Relaxed point defects in ScNbO4 (P2/c)

Each is one defect in a periodic cell, named by the atoms that it adds and removes. Nearby atoms may have rearranged, and its site needn't be the most stable one. Unless it was free, the lattice is the bulk crystal's, which may come from another functional.

One interstitial F atom (FNb12O48Sc12, net moment 1 μB), relaxed in r2SCAN with the lattice free:
73
Lattice="-4.9195 -5.6734 5.1466 -4.9363 5.6703 5.1274 5.2465 0.0269 -20.4693" pbc="T T T"
O 4.005 -0.513 -18.445
Nb 2.717 1.813 -16.63
O 1.68 -3.417 -15.091
O 1.616 2.255 -15.048
O 1.395 -0.6 -14.883
Sc 0.299 -4.55 -14.081
Sc 0.148 1.102 -14.073
O -0.878 -0.639 -13.282
O -1.112 -3.406 -13.089
O -0.549 2.653 -12.703
O 1.556 -2.261 -12.52
O 1.386 0.656 -12.372
Nb -2.14 1.861 -11.582
Sc 0.22 -1.031 -11.543
O -0.945 0.662 -10.76
O -0.95 -5.038 -10.728
O -1.153 -2.221 -10.559
O -1.158 3.442 -10.466
O 1.317 -0.627 -9.798
O -3.526 -0.652 -9.696
Nb -2.216 -1.771 -8.952
Sc 0.149 1.086 -9.012
Nb -2.308 3.905 -8.955
O -0.947 -0.609 -8.185
O -1.183 -3.447 -8.033
O -1.201 2.241 -7.963
O -3.17 -2.157 -7.294
O 1.294 0.66 -7.277
O -3.567 0.654 -7.208
Sc -4.749 -1.099 -6.462
Nb -2.253 -3.898 -6.439
Sc 0.149 -1.002 -6.435
Nb -2.285 1.765 -6.397
O -1.046 0.619 -5.569
O -1.192 -2.24 -5.46
O -1.329 3.468 -5.496
O -3.333 -3.437 -4.834
O -3.383 2.221 -4.802
O -3.609 -0.646 -4.715
Nb -2.328 -1.755 -3.954
Sc -4.767 1.007 -3.863
Nb -2.375 3.877 -3.883
Sc 0.117 0.965 -3.785
O -1.062 -0.667 -3.057
O -5.916 -0.652 -3.024
O -1.284 2.216 -2.907
O -3.367 -2.23 -2.338
O -3.423 3.444 -2.264
O -3.643 0.624 -2.113
Nb -2.3 -3.864 -1.474
Sc -4.801 -1.104 -1.327
Nb -2.385 1.785 -1.33
O -5.929 0.622 -0.512
O -1.181 0.628 -0.478
O -1.438 -2.308 -0.335
F -3.862 -3.35 -0.034
O -3.476 2.218 0.283
O -3.694 -0.727 0.448
O -3.684 5.049 0.454
Sc -4.793 0.951 1.204
Nb -2.398 -1.79 1.306
O -6.005 -0.672 2.056
O -6.195 2.184 2.156
O -3.492 -2.166 2.892
O -3.563 3.442 2.852
O -3.773 0.65 3.005
Sc -4.931 -1.031 3.836
Sc -4.916 4.642 3.86
O -6.073 0.649 4.555
O -6.278 -2.25 4.814
Nb -7.384 -1.837 6.409
O -7.215 1.759 6.747
O -8.788 0.619 8.306
